Relaxed structures: Fm-3m KF(100) on Amm2 BaTiO3(100)

5 cells of KF(100) on 4 of BaTiO3(100), with [031] along [011]; the film is strained by −3.7% and −3.9% in the plane and +1.5% along its normal. The learned potential PET-MAD placed the film on the substrate, for up to three pairs of terminations. DFT then relaxed up to 6 Å on each side of the interface, with the rest of the substrate held and the rest of the film rigid, and the same atoms of each slab alone.

The interface (20 Ba, 35 F, 35 K, 60 O and 20 Ti atoms), relaxed in r2SCAN+rVV10:
170
Lattice="8.0268 0 0 0.0211 8.0268 0 0 0 50.4" pbc="T T F"
O 2.067 2.065 6.792
O 6.081 2.065 6.792
Ba 0.015 4.011 6.839
Ba 4.028 4.011 6.839
O 2.078 6.078 6.792
O 6.091 6.078 6.792
Ba 0.026 8.024 6.839
Ba 4.039 8.024 6.839
O 2.048 0.068 8.698
O 6.061 0.068 8.698
O 0.071 2.046 8.698
Ti 1.984 1.973 8.684
O 4.084 2.046 8.698
Ti 5.997 1.973 8.684
O 2.058 4.082 8.698
O 6.072 4.082 8.698
Ti 1.995 5.986 8.684
Ti 6.008 5.986 8.684
O 0.081 6.06 8.698
O 4.095 6.06 8.698
Ba 0.006 0.003 10.735
Ba 4.019 0.003 10.735
O 2.067 2.062 10.726
O 6.08 2.062 10.726
Ba 0.017 4.017 10.735
Ba 4.03 4.017 10.735
O 2.077 6.075 10.726
O 6.09 6.075 10.726
O 2.055 0.081 12.696
O 6.069 0.081 12.696
Ti 1.97 1.965 12.696
Ti 5.984 1.965 12.696
O 0.087 2.055 12.696
O 4.1 2.055 12.696
O 2.066 4.095 12.696
O 6.08 4.095 12.696
Ti 1.981 5.979 12.696
Ti 5.994 5.979 12.696
O 0.097 6.069 12.696
O 4.111 6.069 12.696
Ba 0.005 0.005 14.682
Ba 4.019 0.005 14.682
O 2.067 2.062 14.682
O 6.08 2.062 14.682
Ba 0.016 4.019 14.682
Ba 4.029 4.019 14.682
O 2.078 6.075 14.682
O 6.091 6.075 14.682
O 2.055 0.081 16.668
O 6.069 0.081 16.668
Ti 1.97 1.965 16.668
Ti 5.984 1.965 16.668
O 0.087 2.055 16.668
O 4.1 2.055 16.668
O 2.066 4.095 16.668
O 6.08 4.095 16.668
Ti 1.981 5.979 16.668
Ti 5.994 5.979 16.668
O 0.097 6.069 16.668
O 4.111 6.069 16.668
Ba 0.005 0.005 18.654
Ba 4.019 0.005 18.654
O 2.067 2.062 18.654
O 6.08 2.062 18.654
Ba 0.016 4.019 18.654
Ba 4.029 4.019 18.654
O 2.078 6.075 18.654
O 6.091 6.075 18.654
O 2.054 0.093 20.642
O 6.074 0.098 20.637
Ti 1.949 1.959 20.644
Ti 5.976 1.955 20.637
O 0.089 2.062 20.635
O 4.117 2.063 20.647
O 2.066 4.103 20.631
O 6.088 4.109 20.636
Ti 1.957 5.96 20.643
Ti 5.987 5.956 20.584
O 0.106 6.07 20.63
O 4.134 6.067 20.638
Ba 4.004 0.012 22.632
O 2.033 2.078 22.62
O 2.07 6.049 22.634
O 6.143 6.088 22.594
Ba 0.015 0.027 22.684
O 6.098 2.08 22.651
Ba 0.034 3.989 22.72
Ba 4.01 4.011 22.687
Ti 6.022 6.009 24.411
O 2.076 0.08 24.505
O 4.098 2.045 24.526
O 6.097 0.127 24.649
Ti 1.936 1.879 24.584
Ti 5.911 1.965 24.582
O 6.113 4.181 24.647
Ti 1.972 5.948 24.583
O 4.227 6.127 24.57
O 0.125 2.055 24.693
O 2.111 4.136 24.651
O 0.131 6.113 24.709
K 4.121 0.071 26.516
F 2.448 6.218 26.507
F 2.184 1.725 26.605
F 5.691 2.188 26.625
K 2.934 3.928 27.181
K 6.081 4.543 27.346
K 0.312 6.822 27.329
K 7.937 1.891 27.426
F 0.46 4.298 27.817
F 5.926 6.934 27.796
F 7.508 1.788 30.087
F 2.766 3.468 30.068
K 3.478 5.901 30.053
F 1.044 6.748 30.087
K 1.883 1.088 30.205
K 5.102 2.521 30.189
F 5.839 4.897 30.167
K 6.577 7.376 30.183
F 4.189 0.227 30.334
K 0.313 4.275 30.259
K 4.263 0.211 32.861
F 1.857 1.014 32.861
K 7.478 1.817 32.861
F 5.072 2.619 32.861
K 2.667 3.422 32.861
F 0.261 4.225 32.861
K 5.881 5.028 32.861
F 3.476 5.83 32.861
K 1.07 6.633 32.861
F 6.691 7.436 32.861
F 4.263 0.211 35.538
K 1.857 1.014 35.538
F 7.478 1.817 35.538
K 5.072 2.619 35.538
F 2.667 3.422 35.538
K 0.261 4.225 35.538
F 5.881 5.028 35.538
K 3.476 5.83 35.538
F 1.07 6.633 35.538
K 6.691 7.436 35.538
K 4.263 0.211 38.216
F 1.857 1.014 38.216
K 7.478 1.817 38.216
F 5.072 2.619 38.216
K 2.667 3.422 38.216
F 0.261 4.225 38.216
K 5.881 5.028 38.216
F 3.476 5.83 38.216
K 1.07 6.633 38.216
F 6.691 7.436 38.216
F 4.271 0.219 40.904
K 1.866 1.022 40.897
F 7.486 1.825 40.904
K 5.081 2.627 40.897
F 2.674 3.43 40.904
K 0.269 4.232 40.897
F 5.889 5.035 40.904
K 3.484 5.838 40.897
F 1.077 6.641 40.904
K 6.699 7.443 40.897
K 4.263 0.212 43.582
F 1.856 1.015 43.56
K 7.478 1.817 43.582
F 5.071 2.62 43.56
K 2.667 3.423 43.582
F 0.26 4.226 43.56
K 5.881 5.028 43.582
F 3.474 5.831 43.56
K 1.07 6.634 43.582
F 6.689 7.436 43.56

The strained slab of Fm-3m KF(100) alone (35 F and 35 K atoms), relaxed in r2SCAN+rVV10:
70
Lattice="8.0268 0 0 0.0211 8.0268 0 0 0 30.24" pbc="T T F"
K 4.245 0.201 7.075
F 1.838 0.999 7.094
K 7.461 1.805 7.078
F 5.052 2.613 7.097
K 2.645 3.413 7.081
F 0.237 4.212 7.103
K 5.86 5.02 7.068
F 3.452 5.821 7.1
K 1.049 6.617 7.067
F 6.67 7.424 7.092
F 4.244 0.203 9.766
K 1.839 1.001 9.771
F 7.46 1.804 9.765
K 5.054 2.612 9.769
F 2.645 3.41 9.764
K 0.241 4.213 9.776
F 5.859 5.018 9.764
K 3.454 5.821 9.773
F 1.047 6.621 9.761
K 6.672 7.422 9.771
K 4.246 0.198 12.451
F 1.84 1.001 12.451
K 7.461 1.803 12.451
F 5.055 2.606 12.451
K 2.649 3.409 12.451
F 0.243 4.211 12.451
K 5.864 5.014 12.451
F 3.458 5.817 12.451
K 1.053 6.619 12.451
F 6.673 7.422 12.451
F 4.246 0.198 15.129
K 1.84 1.001 15.129
F 7.461 1.803 15.129
K 5.055 2.606 15.129
F 2.649 3.409 15.129
K 0.243 4.211 15.129
F 5.864 5.014 15.129
K 3.458 5.817 15.129
F 1.053 6.619 15.129
K 6.673 7.422 15.129
K 4.246 0.198 17.807
F 1.84 1.001 17.807
K 7.461 1.803 17.807
F 5.055 2.606 17.807
K 2.649 3.409 17.807
F 0.243 4.211 17.807
K 5.864 5.014 17.807
F 3.458 5.817 17.807
K 1.053 6.619 17.807
F 6.673 7.422 17.807
F 4.253 0.206 20.494
K 1.849 1.008 20.488
F 7.468 1.811 20.494
K 5.064 2.613 20.488
F 2.657 3.417 20.494
K 0.252 4.219 20.488
F 5.872 5.022 20.494
K 3.467 5.824 20.488
F 1.06 6.627 20.494
K 6.682 7.429 20.488
K 4.246 0.199 23.173
F 1.839 1.001 23.151
K 7.461 1.804 23.173
F 5.054 2.607 23.151
K 2.649 3.409 23.173
F 0.242 4.212 23.151
K 5.864 5.015 23.173
F 3.457 5.817 23.151
K 1.053 6.62 23.173
F 6.672 7.423 23.151

The interface (20 Ba, 35 F, 35 K, 60 O and 20 Ti atoms), relaxed in r2SCAN+rVV10:
170
Lattice="8.0268 0 0 0.0211 8.0268 0 0 0 50.4" pbc="T T F"
O 2.101 0.146 6.734
O 6.114 0.146 6.734
O 0.157 2.097 6.732
O 4.17 2.097 6.732
O 2.112 4.159 6.734
O 6.125 4.159 6.734
O 0.167 6.111 6.732
O 4.181 6.111 6.732
Ti 1.956 1.95 6.853
Ti 5.97 1.95 6.853
Ti 1.967 5.963 6.853
Ti 5.98 5.963 6.853
Ba 0.008 0.006 8.65
Ba 4.022 0.006 8.65
O 2.075 2.068 8.732
O 6.088 2.068 8.732
Ba 0.019 4.019 8.65
Ba 4.032 4.019 8.65
O 2.085 6.081 8.732
O 6.099 6.081 8.732
O 2.066 0.1 10.719
O 6.08 0.1 10.719
Ti 1.951 1.947 10.735
Ti 5.965 1.947 10.735
O 0.108 2.064 10.719
O 4.121 2.064 10.719
O 2.077 4.114 10.719
O 6.09 4.114 10.719
Ti 1.962 5.961 10.735
Ti 5.975 5.961 10.735
O 0.118 6.078 10.719
O 4.132 6.078 10.719
Ba 0.005 0.005 12.7
Ba 4.019 0.005 12.7
O 2.067 2.062 12.7
O 6.08 2.062 12.7
Ba 0.016 4.019 12.7
Ba 4.029 4.019 12.7
O 2.078 6.075 12.7
O 6.091 6.075 12.7
O 2.055 0.081 14.685
O 6.069 0.081 14.685
Ti 1.97 1.965 14.685
Ti 5.984 1.965 14.685
O 0.087 2.055 14.685
O 4.1 2.055 14.685
O 2.066 4.095 14.685
O 6.08 4.095 14.685
Ti 1.981 5.979 14.685
Ti 5.994 5.979 14.685
O 0.097 6.069 14.685
O 4.111 6.069 14.685
Ba 0.005 0.005 16.671
Ba 4.019 0.005 16.671
O 2.067 2.062 16.671
O 6.08 2.062 16.671
Ba 0.016 4.019 16.671
Ba 4.029 4.019 16.671
O 2.078 6.075 16.671
O 6.091 6.075 16.671
O 2.055 0.081 18.657
O 6.069 0.081 18.657
Ti 1.97 1.965 18.657
Ti 5.984 1.965 18.657
O 0.087 2.055 18.657
O 4.1 2.055 18.657
O 2.066 4.095 18.657
O 6.08 4.095 18.657
Ti 1.981 5.979 18.657
Ti 5.994 5.979 18.657
O 0.097 6.069 18.657
O 4.111 6.069 18.657
Ba 0.002 0.014 20.618
Ba 4.027 0.013 20.619
O 2.068 2.059 20.634
O 6.082 2.059 20.626
Ba 0.012 4.016 20.618
Ba 4.037 4.015 20.618
O 2.074 6.075 20.639
O 6.088 6.074 20.633
O 2.058 4.082 22.649
Ti 1.999 5.995 22.648
O 2.045 0.062 22.657
O 6.064 0.061 22.659
O 0.081 2.048 22.654
Ti 1.984 1.982 22.671
O 4.088 2.043 22.655
Ti 5.996 1.984 22.689
O 6.069 4.082 22.651
Ti 6.01 5.998 22.67
O 0.081 6.058 22.653
O 4.088 6.062 22.652
Ba 3.949 0.037 24.518
Ba 0.084 3.987 24.515
Ba 4.066 4.088 24.515
Ba 8.015 7.963 24.517
O 2.081 2.07 24.572
O 6.095 2.069 24.563
O 2.068 6.068 24.573
O 6.076 6.067 24.573
K 1.993 5.987 27.292
F 2.88 0.286 27.446
F 4.318 5.065 27.433
F 1.066 3.657 27.459
F 7.693 6.891 27.474
K 0.419 1.269 27.609
K 3.507 2.672 27.572
K 6.699 4.425 27.591
K 5.301 7.509 27.604
F 5.972 1.953 27.836
K 2.796 0.326 30.227
F 3.536 2.747 30.246
K 1.15 3.609 30.226
F 6.772 4.41 30.248
K 4.353 5.146 30.227
F 1.987 5.98 30.232
K 7.642 6.804 30.233
F 0.403 1.185 30.252
K 5.981 1.963 30.331
F 5.218 7.539 30.255
F 2.766 0.352 32.936
K 0.36 1.155 32.936
F 5.981 1.958 32.936
K 3.575 2.76 32.936
F 1.169 3.563 32.936
K 6.79 4.366 32.936
F 4.384 5.168 32.936
K 1.978 5.971 32.936
F 7.599 6.774 32.936
K 5.193 7.576 32.936
K 2.766 0.352 35.614
F 0.36 1.155 35.614
K 5.981 1.958 35.614
F 3.575 2.76 35.614
K 1.169 3.563 35.614
F 6.79 4.366 35.614
K 4.384 5.168 35.614
F 1.978 5.971 35.614
K 7.599 6.774 35.614
F 5.193 7.576 35.614
F 2.766 0.352 38.291
K 0.36 1.155 38.291
F 5.981 1.958 38.291
K 3.575 2.76 38.291
F 1.169 3.563 38.291
K 6.79 4.366 38.291
F 4.384 5.168 38.291
K 1.978 5.971 38.291
F 7.599 6.774 38.291
K 5.193 7.576 38.291
K 2.775 0.36 40.973
F 0.367 1.163 40.979
K 5.989 1.965 40.973
F 3.582 2.768 40.979
K 1.178 3.571 40.973
F 6.797 4.374 40.979
K 4.393 5.176 40.973
F 1.985 5.979 40.979
K 7.607 6.781 40.973
F 5.2 7.584 40.979
F 2.765 0.353 43.636
F 5.98 1.958 43.636
F 1.168 3.564 43.636
F 4.383 5.169 43.636
F 7.598 6.775 43.636
K 0.36 1.156 43.657
K 3.575 2.761 43.657
K 6.79 4.366 43.657
K 1.978 5.972 43.657
K 5.193 7.577 43.657
